Relaxed structures: P63/mmc V2AlC(0001) on P-3m1 PtSe2(0001)

7 cells of V2AlC(0001) on 4 of PtSe2(0001), with [41-50] along [11-20]; the film is strained by −2.1% and −2.1% in the plane and +1.2% along its normal. The learned potential PET-MAD placed the film on the substrate, for up to three pairs of terminations. DFT then relaxed up to 6 Å on each side of the interface, with the rest of the substrate held and the rest of the film rigid, and the same atoms of each slab alone.

The interface (14 Al, 14 C, 12 Pt, 24 Se and 28 V atoms), relaxed in r2SCAN+rVV10:
92
Lattice="7.4606 0 0 -3.7303 6.461 0 0 0 40.32" pbc="T T F"
Se 1.87 1.076 7.012
Se 5.601 1.076 7.012
Se 0.005 4.306 7.012
Se 3.736 4.306 7.012
Pt -1.86 3.23 8.316
Pt 1.87 3.23 8.316
Pt -3.725 6.46 8.316
Pt 0.005 6.46 8.316
Se 0.003 2.152 9.603
Se 3.733 2.152 9.603
Se -1.863 5.383 9.603
Se 1.868 5.383 9.603
Se 1.865 1.077 12.303
Se 5.595 1.077 12.303
Se 0 4.307 12.303
Se 3.73 4.307 12.303
Pt 0 0 13.605
Pt 3.73 0 13.605
Pt -1.865 3.231 13.605
Pt 1.865 3.231 13.605
Se 0 2.154 14.908
Se 3.73 2.154 14.908
Se -1.865 5.384 14.908
Se 1.865 5.384 14.908
Se 2 1.136 17.364
Se -0.019 4.164 17.366
Se 3.611 4.397 17.365
Se 5.597 1.077 17.479
Pt 0.031 0.014 18.577
Pt 5.567 3.25 18.576
Pt -0.004 6.43 18.577
Pt 1.863 3.231 18.749
Se 0.281 1.888 20.234
Se 3.819 2.527 20.231
Se 1.496 5.276 20.231
Se -1.865 5.382 20.178
V 1.862 3.225 22.084
V 1.307 0.442 22.189
V 4.55 4.142 22.19
V -0.272 5.099 22.193
V 4.012 1.362 22.282
V -0.828 2.296 22.285
V 2.403 6.018 22.285
C 2.39 1.688 23.301
C 0.267 3.539 23.302
C 2.931 4.45 23.303
C -0.261 0.781 23.381
C 5.041 2.61 23.379
C -1.867 5.379 23.363
C 0.808 6.287 23.382
V 2.921 0.149 24.49
V 5.593 1.073 24.529
V 0.817 2.016 24.481
V 3.436 2.922 24.482
V -1.329 3.846 24.49
V 1.341 4.737 24.481
V 4.001 5.679 24.491
Al 1.331 0.456 26.664
Al 3.995 1.379 26.664
Al -0.801 2.302 26.664
Al 1.864 3.225 26.664
Al 4.528 4.148 26.664
Al -0.268 5.071 26.664
Al 2.397 5.994 26.664
V 2.928 0.149 28.826
V 5.593 1.072 28.826
V 0.796 1.995 28.826
V 3.461 2.918 28.826
V -1.335 3.841 28.826
V 1.329 4.764 28.826
V 3.994 5.687 28.826
C -0.27 0.764 29.981
C 2.395 1.687 29.981
C 5.059 2.61 29.981
C 0.263 3.533 29.981
C 2.928 4.456 29.981
C -1.868 5.379 29.981
C 0.796 6.302 29.981
V 1.331 0.457 31.122
V 3.996 1.38 31.122
V -0.8 2.303 31.122
V 1.864 3.226 31.122
V 4.529 4.149 31.122
V -0.267 5.072 31.122
V 2.397 5.995 31.122
Al 2.931 0.153 33.333
Al 5.595 1.076 33.333
Al 0.799 1.999 33.333
Al 3.464 2.922 33.333
Al -1.333 3.845 33.333
Al 1.332 4.768 33.333
Al 3.996 5.691 33.333

The strained slab of P63/mmc V2AlC(0001) alone (14 Al, 14 C and 28 V atoms), relaxed in r2SCAN+rVV10:
56
Lattice="7.4606 0 0 -3.7303 6.461 0 0 0 25.6" pbc="T T F"
V 1.33 0.458 7.253
V 3.994 1.38 7.253
V -0.803 2.304 7.253
V 1.862 3.227 7.253
V 4.527 4.15 7.253
V -0.269 5.072 7.253
V 2.395 5.996 7.253
C -0.271 0.767 8.332
C 2.393 1.69 8.333
C 5.057 2.612 8.332
C 0.261 3.535 8.332
C 2.926 4.459 8.332
C -1.87 5.381 8.333
C 0.794 6.305 8.333
V 2.924 0.153 9.501
V 5.589 1.076 9.5
V 0.793 1.999 9.5
V 3.457 2.922 9.5
V -1.339 3.845 9.501
V 1.326 4.768 9.501
V 3.99 5.691 9.5
Al 1.327 0.459 11.679
Al 3.992 1.382 11.679
Al -0.804 2.305 11.679
Al 1.86 3.228 11.679
Al 4.525 4.151 11.679
Al -0.271 5.074 11.679
Al 2.393 5.997 11.679
V 2.925 0.152 13.841
V 5.589 1.075 13.841
V 0.793 1.998 13.841
V 3.458 2.921 13.841
V -1.338 3.844 13.841
V 1.326 4.767 13.841
V 3.99 5.69 13.841
C -0.273 0.767 14.997
C 2.392 1.69 14.997
C 5.056 2.614 14.997
C 0.26 3.537 14.997
C 2.925 4.46 14.997
C -1.872 5.383 14.997
C 0.793 6.306 14.997
V 1.328 0.461 16.138
V 3.992 1.384 16.138
V -0.804 2.307 16.138
V 1.861 3.23 16.138
V 4.525 4.153 16.138
V -0.271 5.076 16.138
V 2.394 5.999 16.138
Al 2.927 0.157 18.349
Al 5.592 1.08 18.349
Al 0.796 2.003 18.349
Al 3.46 2.926 18.349
Al -1.336 3.849 18.349
Al 1.329 4.772 18.349
Al 3.993 5.695 18.349
